Relaxed structures: Co(0001) on ZrO2(−111) (baddeleyite structure)

The metal film is strained to fit the substrate, and the learned potential PET-MAD placed it. DFT then relaxed the substrate's upper half and the film's two nearest planes, with the rest of the film rigid.

The substrate's slab alone (48 O and 24 Zr atoms), relaxed in r2SCAN+rVV10:
72
Lattice="6.7546 0 0 -0.2452 13.1314 0 0 0 27.0656" pbc="T T F"
O 1.728 1.572 5.5
O 4.982 8.137 5.5
O 4.702 2.448 5.937
O 1.203 9.013 5.937
O 3.224 5.801 6.017
O 6.479 12.367 6.017
Zr 6.711 1.498 6.373
O 0.113 3.634 6.358
Zr 3.211 8.064 6.373
O 3.368 10.199 6.358
Zr 4.855 4.407 6.643
Zr 1.355 10.973 6.643
O 6.225 6 6.698
O 2.725 12.566 6.698
Zr 3.099 1.501 6.938
Zr 1.436 5.115 6.913
Zr 6.354 8.067 6.938
Zr 4.691 11.681 6.913
O 2.896 3.671 7.44
O 6.15 10.236 7.44
O 5.1 0.525 7.634
O 1.6 7.091 7.634
O 1.13 1.45 7.989
O 4.385 8.015 7.989
O 5.102 4.09 8.623
O 1.602 10.656 8.623
O 1.15 4.805 9.001
O 4.405 11.371 9.001
O 3.37 1.708 9.226
O -0.13 8.273 9.226
Zr 3.125 3.917 9.546
Zr 6.38 10.483 9.546
O 3.343 5.962 9.634
O -0.157 12.527 9.634
Zr 4.875 0.289 9.808
Zr 1.375 6.855 9.808
Zr 1.389 0.954 9.969
Zr 4.644 7.52 9.969
O 6.174 1.872 10.137
O 2.674 8.438 10.137
Zr 6.377 3.922 10.245
Zr 2.877 10.488 10.245
O 6.173 6.104 10.552
O 2.673 12.67 10.552
O 1.613 3.013 10.78
O 4.868 9.578 10.78
O 4.412 3.739 11.163
O 0.913 10.305 11.163
O 1.641 6.373 11.793
O 4.896 12.939 11.793
O 1.174 0.722 12.139
O 4.429 7.287 12.139
O 6.623 4.152 12.352
O 3.123 10.717 12.352
Zr 1.335 2.703 12.861
Zr 6.431 6.318 12.851
Zr 4.589 9.269 12.861
Zr 2.931 12.883 12.851
O 3.299 1.82 13.087
Zr 4.667 3.414 13.143
O 6.553 8.385 13.087
Zr 1.167 9.98 13.143
O 2.654 4.186 13.422
Zr 2.817 6.323 13.407
O 5.909 10.751 13.422
Zr 6.072 12.889 13.407
O 6.303 2.013 13.759
O 2.803 8.579 13.759
O 4.82 5.374 13.851
O 1.32 11.94 13.851
O 1.045 6.25 14.286
O 4.3 12.816 14.286

The strained film alone (68 Co atoms), relaxed in r2SCAN+rVV10:
68
Lattice="6.7546 0 0 -0.2452 13.1314 0 0 0 27.0656" pbc="T T F"
Co 3.496 0.147 16.348
Co 1.098 0.919 16.348
Co 5.454 1.692 16.348
Co 3.056 2.464 16.348
Co 0.657 3.237 16.348
Co 5.014 4.009 16.348
Co 2.615 4.781 16.348
Co 0.217 5.554 16.348
Co 4.573 6.326 16.348
Co 2.175 7.099 16.348
Co 6.531 7.871 16.348
Co 4.132 8.644 16.348
Co 1.734 9.416 16.348
Co 6.09 10.188 16.348
Co 3.692 10.961 16.348
Co 1.293 11.733 16.348
Co 5.649 12.506 16.348
Co 6.472 0.69 18.28
Co 4.074 1.462 18.28
Co 1.675 2.235 18.28
Co 6.032 3.007 18.28
Co 3.633 3.78 18.28
Co 1.235 4.552 18.28
Co 5.591 5.324 18.28
Co 3.193 6.097 18.28
Co 0.794 6.869 18.28
Co 5.15 7.642 18.28
Co 2.752 8.414 18.28
Co 0.354 9.187 18.28
Co 4.71 9.959 18.28
Co 2.311 10.731 18.28
Co -0.087 11.504 18.28
Co 4.269 12.276 18.28
Co 1.871 13.049 18.28
Co 3.492 0.146 20.318
Co 1.093 0.919 20.318
Co 5.45 1.691 20.318
Co 3.051 2.464 20.318
Co 0.653 3.236 20.318
Co 5.009 4.008 20.318
Co 2.611 4.781 20.318
Co 0.212 5.553 20.318
Co 4.568 6.326 20.318
Co 2.17 7.098 20.318
Co 6.526 7.871 20.318
Co 4.128 8.643 20.318
Co 1.729 9.415 20.318
Co 6.086 10.188 20.318
Co 3.687 10.96 20.318
Co 1.289 11.733 20.318
Co 5.645 12.505 20.318
Co 6.396 0.661 22.322
Co 3.998 1.434 22.322
Co 1.599 2.206 22.322
Co 5.955 2.978 22.322
Co 3.557 3.751 22.322
Co 1.159 4.523 22.322
Co 5.515 5.296 22.322
Co 3.116 6.068 22.322
Co 0.718 6.841 22.322
Co 5.074 7.613 22.322
Co 2.676 8.386 22.322
Co 0.277 9.158 22.322
Co 4.633 9.93 22.322
Co 2.235 10.703 22.322
Co -0.163 11.475 22.322
Co 4.193 12.248 22.322
Co 1.795 13.02 22.322
